Relaxed structures from a DFT study of interstitial H near the interface of SiO2 on the polar faces of 4H-SiC

They can include metastable forms and reference structures, such as a clean host or a free molecule. Learned potentials proposed many of the starting structures, and made any amorphous part.

A periodic cell (C182H17O126Si240, charge -1), relaxed in HSE06:
565
Lattice="10.6704 11.089 0 -11.524 11.089 0 -0.8096 0.6209 25.9901" pbc="T T T"
C 4.058 4.633 0.514
C 3.631 15.722 0.512
C 3.166 7.624 0.638
C 2.739 18.713 0.636
C 0.968 5.3 0.733
C -4.944 6.863 0.713
C 6.153 6.863 0.713
C -2.825 9.031 0.712
C 8.271 9.032 0.711
C -3.56 12.136 0.742
C 7.536 12.136 0.743
C -6.59 12.722 0.657
C 4.508 12.722 0.658
C 0.542 16.39 0.733
C 1.886 2.381 0.772
C -1.084 3.052 0.802
C -1.914 6.068 0.815
C 0.181 8.29 0.815
C -5.793 9.817 0.791
C 5.304 9.817 0.792
C -8.78 10.561 0.771
C 2.317 10.561 0.772
C -0.673 11.202 0.78
C 10.423 11.203 0.778
C 1.46 13.47 0.773
C -1.509 14.142 0.802
C -4.493 14.98 0.788
C 6.604 14.979 0.789
C -2.34 17.158 0.813
C -0.246 19.379 0.814
Si 2.75 5.851 1.183
Si -7.898 13.986 1.245
Si 3.2 13.986 1.244
Si 2.324 16.941 1.182
Si -6.223 8.086 1.342
Si 4.874 8.086 1.343
Si -4.065 10.327 1.283
Si 7.032 10.327 1.284
Si -5.79 16.218 1.304
Si 5.308 16.218 1.304
Si 0.606 3.579 1.398
Si -2.362 4.32 1.401
Si -0.227 6.584 1.447
Si -3.245 7.322 1.359
Si 1.893 8.818 1.356
Si -1.117 9.5 1.389
Si -7.064 11.043 1.372
Si 4.034 11.043 1.373
Si -10.066 11.751 1.393
Si 1.032 11.751 1.394
Si -4.928 13.265 1.362
Si 6.169 13.265 1.363
Si 0.18 14.669 1.398
Si -2.788 15.41 1.4
Si -0.654 17.674 1.446
Si -3.672 18.411 1.358
Si 1.466 19.908 1.354
Si -1.544 20.589 1.388
Si -1.892 12.454 1.51
Si 9.205 12.454 1.51
C 2.749 5.842 3.13
C 2.323 16.931 3.129
C -3.223 7.319 3.238
C -6.221 8.072 3.222
C 4.876 8.072 3.223
C 1.904 8.805 3.24
C -4.064 10.313 3.197
C 7.033 10.312 3.198
C -7.063 11.036 3.247
C 4.034 11.036 3.248
C -4.93 13.24 3.243
C 6.166 13.24 3.245
C -7.904 13.986 3.167
C 3.193 13.986 3.168
C -5.798 16.2 3.201
C 5.299 16.2 3.201
C -3.65 18.408 3.238
C 1.477 19.894 3.238
C 0.618 3.608 3.271
C -2.364 4.357 3.27
C -0.223 6.572 3.296
C -1.099 9.521 3.266
C -10.057 11.756 3.268
C 1.041 11.756 3.269
C -1.922 12.476 3.34
C 9.174 12.476 3.341
C 0.192 14.698 3.271
C -2.789 15.447 3.268
C -0.65 17.66 3.295
C -1.526 20.61 3.265
Si 2.34 4.125 3.829
Si 4.446 6.34 3.83
Si -4.508 8.572 3.841
Si 6.59 8.571 3.841
Si -6.216 14.476 3.849
Si 4.881 14.476 3.85
Si 1.914 15.215 3.828
Si 4.019 17.431 3.829
Si 0.209 1.895 3.929
Si -0.654 4.844 3.898
Si -3.662 5.595 3.86
Si 1.496 7.071 3.858
Si -1.518 7.804 3.895
Si -7.492 9.307 3.872
Si 3.605 9.306 3.872
Si 0.617 10.025 3.888
Si 8.724 10.75 3.907
Si -2.373 10.75 3.906
Si -5.355 11.518 3.868
Si 5.743 11.517 3.869
Si -8.34 12.267 3.864
Si 2.757 12.267 3.864
Si -0.217 12.984 3.928
Si -3.226 13.723 3.894
Si 7.87 13.722 3.898
Si -1.08 15.933 3.898
Si -4.089 16.684 3.86
Si 1.069 18.16 3.856
Si -1.944 18.893 3.894
Si 0.19 21.115 3.887
C 2.342 4.125 5.734
C -3.658 5.596 5.747
C 4.451 6.342 5.729
C 1.493 7.072 5.75
C -4.51 8.566 5.737
C 6.588 8.565 5.737
C -6.213 14.469 5.743
C 4.884 14.469 5.746
C 1.917 15.214 5.735
C -4.084 16.684 5.747
C 4.025 17.433 5.729
C 1.066 18.161 5.746
C 0.199 1.896 5.797
C -0.658 4.85 5.771
C -1.515 7.807 5.772
C -7.492 9.304 5.76
C 3.606 9.303 5.762
C 0.62 10.028 5.777
C -2.375 10.754 5.782
C 8.722 10.753 5.782
C -5.355 11.506 5.753
C 5.742 11.505 5.756
C -8.342 12.261 5.76
C 2.757 12.261 5.762
C -0.226 12.985 5.798
C -3.225 13.722 5.768
C 7.868 13.72 5.773
C -1.081 15.938 5.772
C -1.941 18.896 5.772
C 0.193 21.118 5.776
Si 0.638 3.629 6.382
Si -2.372 4.361 6.376
Si 2.762 5.84 6.389
Si -0.218 6.577 6.374
Si -3.236 7.328 6.365
Si -6.215 8.069 6.376
Si 4.883 8.065 6.374
Si 1.906 8.796 6.393
Si -1.089 9.531 6.403
Si -4.085 10.278 6.401
Si 7.014 10.276 6.4
Si -7.062 11.026 6.396
Si 4.036 11.025 6.394
Si -10.043 11.757 6.41
Si 1.055 11.756 6.406
Si -1.946 12.484 6.388
Si 9.151 12.483 6.391
Si -4.936 13.227 6.375
Si 6.158 13.226 6.381
Si -7.912 13.98 6.393
Si 3.185 13.981 6.39
Si 0.213 14.717 6.383
Si -2.797 15.45 6.374
Si -5.798 16.198 6.365
Si 5.3 16.201 6.363
Si 2.335 16.933 6.385
Si -0.643 17.667 6.373
Si -3.661 18.415 6.365
Si 1.48 19.886 6.391
Si -1.514 20.62 6.404
C 0.641 3.631 8.25
C -2.369 4.358 8.248
C -0.213 6.582 8.245
C -3.238 7.334 8.236
C -4.934 13.218 8.243
C -2.791 15.447 8.247
C -5.801 16.199 8.242
C 5.297 16.202 8.242
C -0.638 17.671 8.245
C -3.664 18.421 8.236
C 2.759 5.838 8.281
C -6.212 8.066 8.265
C 4.885 8.062 8.264
C -9.191 8.795 8.272
C 1.907 8.795 8.279
C -1.087 9.535 8.282
C -4.086 10.281 8.287
C 7.013 10.279 8.286
C -7.063 11.022 8.283
C 4.034 11.02 8.286
C -10.046 11.759 8.29
C 1.053 11.758 8.291
C -1.945 12.48 8.255
C 9.149 12.479 8.257
C 6.153 13.215 8.259
C -7.911 13.972 8.281
C 3.186 13.974 8.284
C 0.219 14.717 8.257
C 2.332 16.931 8.278
C -1.514 20.624 8.283
Si -1.057 3.105 8.85
Si -1.936 6.116 8.825
Si -1.483 14.195 8.848
Si -4.532 14.946 8.833
Si 6.563 14.947 8.835
Si -2.361 17.204 8.824
Si 1.052 5.344 8.913
Si -4.936 6.834 8.89
Si -7.91 7.568 8.918
Si 3.188 7.56 8.919
Si 0.197 8.3 8.902
Si -2.804 9.048 8.905
Si -5.794 9.789 8.936
Si 5.308 9.781 8.922
Si -8.766 10.521 8.919
Si 2.332 10.521 8.916
Si -11.759 11.267 8.918
Si -0.664 11.266 8.908
Si -3.65 12.009 8.915
Si 7.448 12.006 8.918
Si -6.628 12.744 8.935
Si 4.455 12.74 8.94
Si -9.618 13.493 8.926
Si 1.483 13.49 8.924
Si -7.493 15.688 8.935
Si 3.606 15.698 8.917
Si 0.626 16.436 8.911
Si -5.362 17.916 8.89
Si -0.228 19.391 8.903
Si -3.227 20.134 8.905
C -1.053 3.094 10.706
C -1.937 6.121 10.67
C -1.469 14.182 10.705
C -4.533 14.942 10.679
C 6.551 14.936 10.682
C -2.361 17.21 10.669
C 1.047 5.344 10.818
C -4.935 6.831 10.782
C -7.906 7.564 10.82
C 3.191 7.561 10.819
C 0.192 8.295 10.788
C -2.804 9.046 10.794
C -5.801 9.794 10.829
C 5.307 9.78 10.823
C -8.78 10.503 10.788
C 2.328 10.521 10.801
C -11.764 11.274 10.799
C -0.665 11.273 10.796
C -3.635 12.01 10.821
C 7.448 12.01 10.823
C -6.589 12.749 10.823
C -9.646 13.516 10.806
C 1.481 13.497 10.826
C -7.493 15.672 10.83
C 3.609 15.696 10.82
C 0.624 16.43 10.816
C -5.362 17.913 10.782
C -0.235 19.381 10.79
C -3.231 20.131 10.795
C 4.451 12.737 10.865
Si -2.369 4.353 11.089
Si -2.792 15.445 11.088
Si -5.328 5.094 11.385
Si -0.259 6.559 11.395
Si -3.219 7.3 11.384
Si -9.202 8.8 11.42
Si 1.897 8.794 11.415
Si -1.086 9.541 11.391
Si -4.091 10.281 11.435
Si 7.018 10.277 11.436
Si -10.025 11.775 11.43
Si 1.046 11.762 11.404
Si -1.935 12.512 11.45
Si -4.91 13.255 11.44
Si 6.177 13.252 11.447
Si -5.767 16.168 11.385
Si -0.686 17.651 11.395
Si -3.646 18.384 11.383
Si -1.51 20.635 11.394
Si -1.507 1.421 11.452
Si 0.599 3.621 11.454
Si 2.769 5.824 11.452
Si -6.2 8.073 11.462
Si 4.898 8.054 11.46
Si 4.021 10.995 11.477
Si -7.116 11.052 11.514
Si -7.937 13.902 11.543
Si 3.173 13.989 11.496
Si 0.176 14.71 11.453
Si 2.337 16.933 11.451
H -8.294 12.289 12.144
C -2.363 4.337 12.811
C -2.785 15.423 12.809
C -5.282 5.076 13.264
C -0.288 6.529 13.294
C -3.198 7.266 13.277
C -9.223 8.794 13.296
C 1.876 8.796 13.288
C -1.08 9.555 13.259
C -4.071 10.276 13.323
C 7.014 10.276 13.324
C -10.116 11.746 13.284
C 1.048 11.765 13.26
C -5.705 16.17 13.265
C -0.714 17.616 13.293
C -3.628 18.352 13.276
C -1.521 20.634 13.262
C -1.532 1.453 13.43
C 0.559 3.622 13.412
C 2.777 5.864 13.356
C -6.178 8.043 13.402
C 4.916 8.052 13.4
C -7.048 10.937 13.441
C 4.017 10.978 13.4
C -1.941 12.539 13.424
C -4.908 13.264 13.376
C 6.187 13.265 13.376
C 0.135 14.713 13.405
C 2.355 16.943 13.354
C 3.152 14.008 13.456
C -7.939 14.058 13.514
Si -0.905 4.787 13.839
Si -3.462 5.435 13.785
Si -1.503 7.811 13.838
Si -1.334 15.879 13.839
Si -3.891 16.521 13.781
Si -1.935 18.896 13.837
Si -2.749 2.879 13.866
Si -6.544 6.293 13.914
Si 4.55 6.292 13.913
Si 1.419 7.071 13.888
Si -10.497 10.04 13.893
Si 0.617 10.043 13.876
Si -2.369 10.772 13.92
Si 8.724 10.772 13.922
Si -8.374 12.232 13.864
Si -3.176 13.966 13.865
Si 0.992 18.161 13.89
Si 0.208 1.865 14.003
Si -4.437 8.525 13.951
Si 6.66 8.521 13.952
Si -7.536 9.21 14.039
Si 3.554 9.211 14.026
Si -5.355 11.508 13.969
Si 5.74 11.517 13.96
Si 2.732 12.235 13.955
Si -0.206 12.961 13.984
Si -6.18 14.508 13.97
Si 4.918 14.501 13.952
Si 1.816 15.284 14.035
Si 2.246 4.201 14.051
C -2.385 4.405 15.125
C -2.806 15.493 15.124
H 1.259 7.153 15.336
H 0.833 18.216 15.339
O -6.313 6.151 15.545
O 4.787 6.162 15.545
O -1.56 7.941 15.469
O -10.438 10.197 15.539
O 0.671 10.212 15.522
O -8.577 12.106 15.535
O -1.993 19.022 15.469
O -4.106 8.56 15.584
O 6.986 8.556 15.584
O 3.325 8.942 15.647
O -2.357 10.511 15.552
O 8.726 10.507 15.554
O -5.418 11.541 15.589
O 5.635 11.537 15.579
O 2.523 12.118 15.586
O -0.004 12.743 15.646
O -5.963 14.731 15.6
O 5.079 14.709 15.584
O 0.413 1.652 15.665
O 1.955 4.512 15.663
O -7.775 8.913 15.656
O 1.566 15.566 15.654
Si -2.611 9.002 16.113
Si -3.04 20.085 16.113
H -2.404 4.446 16.21
Si -9.977 11.63 16.188
Si 1.099 11.631 16.208
H -2.825 15.534 16.209
Si -6.337 16.007 16.513
Si 4.751 15.994 16.51
H -0.688 1.737 17.087
Si 2.395 5.142 17.09
O 2.444 6.757 17.097
Si -8.029 8.236 17.114
Si 3.076 8.251 17.106
Si -5.305 11.845 17.148
Si 5.79 11.846 17.141
H -1.133 12.855 17.077
Si 1.97 16.215 17.089
O 2.011 17.827 17.1
O -4.077 12.869 17.349
O 7.021 12.869 17.326
O 3.448 15.648 17.402
O -7.651 15.655 17.387
O -4.835 5.268 17.646
O -2.349 8.946 17.683
O -6.642 12.56 17.738
O 4.458 12.562 17.741
O -5.268 16.388 17.661
O -2.779 20.031 17.682
O -6.574 8.185 17.808
O 4.531 8.198 17.793
O -9.853 11.492 17.798
O 1.219 11.495 17.811
O -5.045 10.413 17.875
O 6.059 10.418 17.868
O -1.501 12.657 17.947
O -1.079 1.547 17.951
O -9.025 9.083 18.071
O 2.082 9.104 18.061
O 1.513 4.605 18.338
O 1.076 15.667 18.322
Si 8.183 13.248 18.381
Si -2.913 13.255 18.391
O -2.383 3.781 18.511
O -2.815 14.877 18.521
Si -5.53 9.072 18.643
Si 5.572 9.079 18.639
O -2.154 6.484 18.709
O -2.583 17.574 18.722
Si -2.713 7.992 18.927
Si -9.616 10.328 18.92
Si 1.477 10.326 18.929
Si -3.139 19.084 18.932
O -4.322 8.076 19.042
O -4.749 19.173 19.049
Si -6.976 13.311 19.134
Si 4.12 13.311 19.14
Si -5.229 5.041 19.24
Si -5.661 16.136 19.249
O -8.536 13.698 19.283
O 2.557 13.691 19.283
O -6.052 14.582 19.413
O 5.041 14.581 19.424
Si -2.409 5.077 19.482
Si -2.842 16.169 19.495
Si 1.453 14.799 19.649
Si 1.886 3.718 19.652
H -6.274 5.945 19.71
O 0.07 10.026 19.656
H -6.711 17.029 19.731
O -0.353 21.128 19.654
O -3.334 12.557 19.79
O 7.748 12.556 19.78
O -6.234 9.554 20.002
O 4.857 9.56 19.991
O -3.886 5.232 20.125
O -8.583 10.666 20.147
O -4.318 16.325 20.138
O 0.527 3.019 20.189
O 2.509 10.668 20.153
O 0.097 14.103 20.193
O -2.051 8.601 20.254
O -6.559 12.257 20.276
O 4.533 12.256 20.282
O -2.474 19.698 20.254
O -1.322 4.857 20.649
Si -7.039 10.772 20.663
Si 4.055 10.772 20.666
O -1.752 15.943 20.66
Si -1.005 9.691 20.812
Si -1.427 20.789 20.808
O 2.438 4.656 20.885
O 2.006 15.748 20.872
Si -0.517 3.605 21.29
O -1.845 10.977 21.318
O 9.25 10.983 21.313
Si -2.843 12.255 21.288
Si 8.249 12.258 21.278
Si -0.943 14.692 21.297
O -1.556 2.465 21.736
O -1.974 13.549 21.75
O 1.058 6.697 21.767
O 0.631 17.788 21.763
O -0.24 9.01 22.067
O -0.664 20.103 22.064
Si 1.656 5.245 22.18
O -6.582 10.696 22.218
O 4.516 10.69 22.218
O -4.169 12.029 22.211
O 6.924 12.03 22.204
Si 1.231 16.337 22.174
O 0.41 4.222 22.488
O -0.01 15.311 22.489
Si 0.197 7.634 22.765
Si -0.229 18.727 22.761
Si -5.472 11.534 23.064
Si 5.625 11.533 23.063
O -1.122 6.791 23.224
O -1.547 17.882 23.222
O 2.531 5.496 23.517
O 2.112 16.587 23.508
O -6.295 12.664 23.846
O 4.799 12.662 23.842
O 1.146 7.923 24.05
O 0.721 19.011 24.046
O -2.265 4.462 24.128
O -2.688 15.552 24.128
O -7.407 14.79 24.242
O 3.69 14.79 24.241
O -1.341 2.033 24.339
O -6.023 5.996 24.326
O -7.164 8.186 24.286
O 3.932 8.187 24.287
O -4.424 8.25 24.304
O -4.933 10.653 24.294
O 6.166 10.655 24.293
O -1.762 13.124 24.343
O -6.452 17.086 24.326
O -4.852 19.34 24.304
O -8.719 10.118 24.351
O 2.378 10.118 24.352
O -2.388 10.382 24.359
O -11.098 11.253 24.352
O -0.001 11.252 24.353
O -8.893 12.671 24.382
O 2.203 12.671 24.383
O -2.814 21.469 24.358
Si -1.505 5.877 24.493
Si -1.929 16.968 24.491
Si -7.847 16.264 24.62
Si 3.252 16.264 24.617
Si -5.782 7.517 24.838
Si 5.314 7.518 24.838
Si -8.659 8.564 24.779
Si 2.437 8.564 24.78
Si -3.785 9.679 24.849
Si 7.312 9.678 24.849
Si -7.442 13.294 24.764
Si 3.655 13.293 24.764
Si -9.598 11.325 24.921
Si 1.499 11.324 24.922
Si -1.465 11.631 24.91
Si 9.632 11.631 24.908
Si -2.3 3.123 25.071
Si -2.724 14.214 25.071
O -0.098 5.668 25.312
O -0.523 16.758 25.312
O -2.542 6.764 25.373
O -4.073 13.234 25.357
O 7.021 13.234 25.358
O -2.967 17.855 25.371
H 0.994 3.01 25.668
H -0.648 8.865 25.711
H -6.632 10.449 25.689
H 4.465 10.449 25.689
H 0.567 14.098 25.669
H -5.272 15.588 25.684
H 5.825 15.587 25.685
H -1.075 19.955 25.71
